Relaxed structures: P63/mmc Ti3Al(0001) on Fd-3m Si(111)

4 cells of Ti3Al(0001) on 9 of Si(111), with [1-210] along [10-1]; the film is strained by +0.4% and +0.4% in the plane and −0.1% along its normal. The learned potential PET-MAD placed the film on the substrate, for up to three pairs of terminations. DFT then relaxed up to 6 Å on each side of the interface, with the rest of the substrate held and the rest of the film rigid, and the same atoms of each slab alone.

The interface (20 Al, 9 H, 144 Si and 60 Ti atoms), relaxed in r2SCAN+rVV10:
233
Lattice="11.5209 0 0 -5.7604 9.9774 0 0 0 50.4" pbc="T T F"
H 0.012 0.006 7.438
H 3.852 0.006 7.438
H 7.692 0.006 7.438
H -1.909 3.332 7.438
H 1.932 3.332 7.438
H 5.772 3.332 7.438
H -3.829 6.657 7.438
H 0.012 6.657 7.438
H 3.852 6.657 7.438
Si 0.009 0.004 8.932
Si 3.849 0.004 8.932
Si 7.689 0.004 8.932
Si -1.911 3.33 8.932
Si 1.929 3.33 8.932
Si 5.769 3.33 8.932
Si -3.832 6.656 8.932
Si 0.009 6.656 8.932
Si 3.849 6.656 8.932
Si 1.928 1.111 9.688
Si 5.768 1.111 9.688
Si 9.608 1.111 9.688
Si 0.008 4.437 9.688
Si 3.848 4.437 9.688
Si 7.688 4.437 9.688
Si -1.912 7.763 9.688
Si 1.928 7.763 9.688
Si 5.768 7.763 9.688
Si 1.929 1.112 12.037
Si 5.77 1.112 12.037
Si 9.61 1.112 12.037
Si 0.009 4.438 12.037
Si 3.85 4.438 12.037
Si 7.69 4.438 12.037
Si -1.911 7.764 12.037
Si 1.929 7.764 12.037
Si 5.77 7.764 12.037
Si 0.01 2.22 12.817
Si 3.85 2.22 12.817
Si 7.69 2.22 12.817
Si -1.91 5.546 12.817
Si 1.93 5.546 12.817
Si 5.77 5.546 12.817
Si -3.831 8.872 12.817
Si 0.01 8.872 12.817
Si 3.85 8.872 12.817
Si 0 2.217 15.164
Si 3.84 2.217 15.164
Si 7.681 2.217 15.164
Si -1.92 5.543 15.164
Si 1.92 5.543 15.164
Si 5.76 5.543 15.164
Si -3.84 8.869 15.164
Si 0 8.869 15.164
Si 3.84 8.869 15.164
Si 0 0 15.947
Si 3.84 0 15.947
Si 7.681 0 15.947
Si -1.92 3.326 15.947
Si 1.92 3.326 15.947
Si 5.76 3.326 15.947
Si -3.84 6.652 15.947
Si 0 6.652 15.947
Si 3.84 6.652 15.947
Si 0 0 18.299
Si 3.84 0 18.299
Si 7.681 0 18.299
Si -1.92 3.326 18.299
Si 1.92 3.326 18.299
Si 5.76 3.326 18.299
Si -3.84 6.652 18.299
Si 0 6.652 18.299
Si 3.84 6.652 18.299
Si 1.92 1.109 19.083
Si 5.76 1.109 19.083
Si 9.601 1.109 19.083
Si 0 4.434 19.083
Si 3.84 4.434 19.083
Si 7.681 4.434 19.083
Si -1.92 7.76 19.083
Si 1.92 7.76 19.083
Si 5.76 7.76 19.083
Si 1.92 1.109 21.435
Si 5.76 1.109 21.435
Si 9.601 1.109 21.435
Si 0 4.434 21.435
Si 3.84 4.434 21.435
Si 7.681 4.434 21.435
Si -1.92 7.76 21.435
Si 1.92 7.76 21.435
Si 5.76 7.76 21.435
Si 0 2.217 22.219
Si 3.84 2.217 22.219
Si 7.681 2.217 22.219
Si -1.92 5.543 22.219
Si 1.92 5.543 22.219
Si 5.76 5.543 22.219
Si -3.84 8.869 22.219
Si 0 8.869 22.219
Si 3.84 8.869 22.219
Si 0 2.217 24.57
Si 3.84 2.217 24.57
Si 7.681 2.217 24.57
Si -1.92 5.543 24.57
Si 1.92 5.543 24.57
Si 5.76 5.543 24.57
Si -3.84 8.869 24.57
Si 0 8.869 24.57
Si 3.84 8.869 24.57
Si 0 0 25.354
Si 3.84 0 25.354
Si 7.681 0 25.354
Si -1.92 3.326 25.354
Si 1.92 3.326 25.354
Si 5.76 3.326 25.354
Si -3.84 6.652 25.354
Si 0 6.652 25.354
Si 3.84 6.652 25.354
Si 1.873 3.298 27.697
Si 5.763 3.311 27.66
Si -3.813 6.667 27.709
Si -0.023 6.67 27.718
Si 3.82 6.665 27.664
Si -1.914 9.946 27.717
Si 7.77 0.048 27.758
Si 11.468 0.044 27.751
Si 9.615 3.252 27.75
Si 3.819 4.426 28.274
Si 5.771 1.1 28.428
Si 7.68 4.43 28.386
Si 1.91 7.775 28.448
Si 5.754 7.757 28.389
Si 1.937 1.074 28.491
Si -0.022 4.463 28.492
Si -1.919 7.759 28.618
Si 9.63 1.121 28.824
Si 3.708 4.37 30.544
Si 7.511 4.377 30.692
Si 5.63 7.635 30.695
Si 5.748 1.163 30.767
Si 1.922 7.747 30.798
Si 1.94 0.971 30.857
Si -0.106 4.506 30.86
Si -1.977 7.724 31.09
Si 5.553 5.416 31.52
Si 3.833 2.261 31.568
Si 1.943 5.523 31.585
Si 0.059 8.945 31.557
Si 7.512 2.316 31.746
Si -2.172 5.448 31.695
Si -4.043 8.693 31.698
Si 3.838 8.659 31.748
Si 0.337 2.402 31.751
Si 9.685 1.145 31.918
Ti 7.065 4.568 33.495
Ti -0.231 7.119 33.49
Ti 5.581 7.143 33.492
Ti -1.626 9.505 33.537
Ti 2.522 1.995 33.725
Ti 5.467 1.988 33.666
Ti 1.084 4.477 33.735
Al 4.08 4.555 33.667
Ti 2.551 7.035 33.691
Ti -3.065 7.08 33.735
Al 1.222 9.548 33.842
Al -1.708 4.427 33.927
Al -4.682 9.581 33.934
Ti -0.446 1.944 34.039
Ti 8.379 1.978 34.063
Ti 4.002 9.571 34.065
Ti 2.641 3.72 35.935
Ti 5.495 3.688 35.917
Ti 4.047 6.204 35.917
Al 6.905 6.184 35.943
Al 4.018 1.198 35.976
Al 1.144 6.174 35.98
Ti -0.329 8.655 35.972
Ti 6.814 1.123 36.076
Ti 1.172 1.172 36.097
Ti -0.306 3.72 36.102
Ti 8.339 3.791 36.076
Ti -1.701 6.174 36.052
Ti 2.482 8.634 36.082
Ti 5.546 8.626 36.077
Ti -3.172 8.71 36.057
Al 9.765 1.185 36.225
Ti -0.327 2.005 38.346
Ti 2.609 2.012 38.347
Ti 5.433 2.005 38.346
Ti 8.369 2.012 38.347
Al -1.742 4.518 38.347
Ti 1.134 4.548 38.346
Al 4.018 4.518 38.347
Ti 6.895 4.548 38.346
Ti -3.207 6.993 38.346
Ti -0.271 7.001 38.347
Ti 2.553 6.993 38.346
Ti 5.489 7.001 38.347
Al -4.622 9.507 38.347
Ti -1.746 9.536 38.346
Al 1.138 9.507 38.347
Ti 4.015 9.536 38.346
Al 4.019 1.193 40.626
Al 9.779 1.193 40.626
Al 1.139 6.181 40.626
Al 6.899 6.181 40.626
Ti 1.14 1.169 40.686
Ti 6.901 1.169 40.686
Ti -0.325 3.7 40.685
Ti 2.598 3.701 40.683
Ti 5.436 3.7 40.685
Ti 8.359 3.701 40.683
Ti -1.74 6.158 40.686
Ti 4.02 6.158 40.686
Ti -3.205 8.689 40.685
Ti -0.282 8.69 40.683
Ti 2.556 8.689 40.685
Ti 5.479 8.69 40.683
Ti -0.39 1.966 42.908
Ti 2.672 1.966 42.905
Ti 5.37 1.966 42.908
Ti 8.433 1.966 42.905
Ti 1.14 4.613 42.901
Ti 6.901 4.613 42.901
Ti -3.27 6.955 42.908
Ti -0.208 6.954 42.905
Ti 2.49 6.955 42.908
Ti 5.552 6.954 42.905
Ti -1.74 9.602 42.901
Ti 4.021 9.602 42.901
Al -1.741 4.512 43.008
Al 4.019 4.512 43.008
Al -4.621 9.501 43.008
Al 1.139 9.501 43.008

The strained slab of P63/mmc Ti3Al(0001) alone (20 Al and 60 Ti atoms), relaxed in r2SCAN+rVV10:
80
Lattice="11.5209 0 0 -5.7604 9.9774 0 0 0 22.4" pbc="T T F"
Al -1.761 4.503 6.549
Al 3.999 4.503 6.549
Al -4.641 9.492 6.549
Al 1.119 9.492 6.549
Ti -0.367 1.98 6.661
Ti 2.605 1.983 6.653
Ti 5.393 1.981 6.661
Ti 8.366 1.983 6.653
Ti 1.121 4.557 6.661
Ti 6.882 4.557 6.661
Ti -3.248 6.969 6.661
Ti -0.275 6.972 6.653
Ti 2.513 6.969 6.661
Ti 5.485 6.972 6.653
Ti -1.758 9.546 6.661
Ti 4.002 9.546 6.661
Ti 1.118 1.151 8.861
Al 3.998 1.178 8.913
Ti 6.878 1.151 8.861
Al 9.758 1.178 8.913
Ti -0.345 3.685 8.861
Ti 2.582 3.689 8.861
Ti 5.415 3.685 8.861
Ti 8.342 3.689 8.861
Ti -1.763 6.139 8.861
Ti 3.998 6.139 8.861
Al 1.118 6.167 8.913
Al 6.878 6.167 8.914
Ti -3.225 8.674 8.861
Ti -0.298 8.677 8.861
Ti 2.535 8.674 8.861
Ti 5.462 8.678 8.861
Ti -0.346 1.99 11.199
Ti 2.59 1.998 11.2
Ti 5.415 1.99 11.199
Ti 8.35 1.998 11.2
Al -1.761 4.504 11.2
Ti 1.116 4.533 11.199
Al 4 4.504 11.2
Ti 6.876 4.533 11.199
Ti -3.226 6.979 11.199
Ti -0.29 6.986 11.2
Ti 2.534 6.979 11.199
Ti 5.47 6.986 11.2
Al -4.641 9.492 11.2
Ti -1.765 9.522 11.199
Al 1.119 9.492 11.2
Ti 3.996 9.522 11.199
Ti 1.121 1.155 13.539
Al 4 1.178 13.479
Ti 6.882 1.155 13.539
Al 9.76 1.178 13.479
Ti -0.344 3.686 13.538
Ti 2.58 3.686 13.536
Ti 5.417 3.686 13.538
Ti 8.34 3.686 13.536
Ti -1.759 6.143 13.539
Ti 4.002 6.143 13.539
Al 1.12 6.167 13.479
Al 6.88 6.167 13.479
Ti -3.224 8.674 13.538
Ti -0.301 8.675 13.536
Ti 2.537 8.674 13.538
Ti 5.46 8.675 13.536
Ti -0.409 1.952 15.761
Ti 2.653 1.951 15.757
Ti 5.351 1.952 15.761
Ti 8.414 1.951 15.757
Ti 1.121 4.598 15.754
Ti 6.882 4.598 15.754
Ti -3.289 6.941 15.761
Ti -0.227 6.94 15.757
Ti 2.471 6.941 15.761
Ti 5.534 6.94 15.757
Ti -1.759 9.587 15.754
Ti 4.002 9.587 15.754
Al -1.76 4.498 15.861
Al 4 4.498 15.861
Al -4.64 9.486 15.861
Al 1.12 9.486 15.861
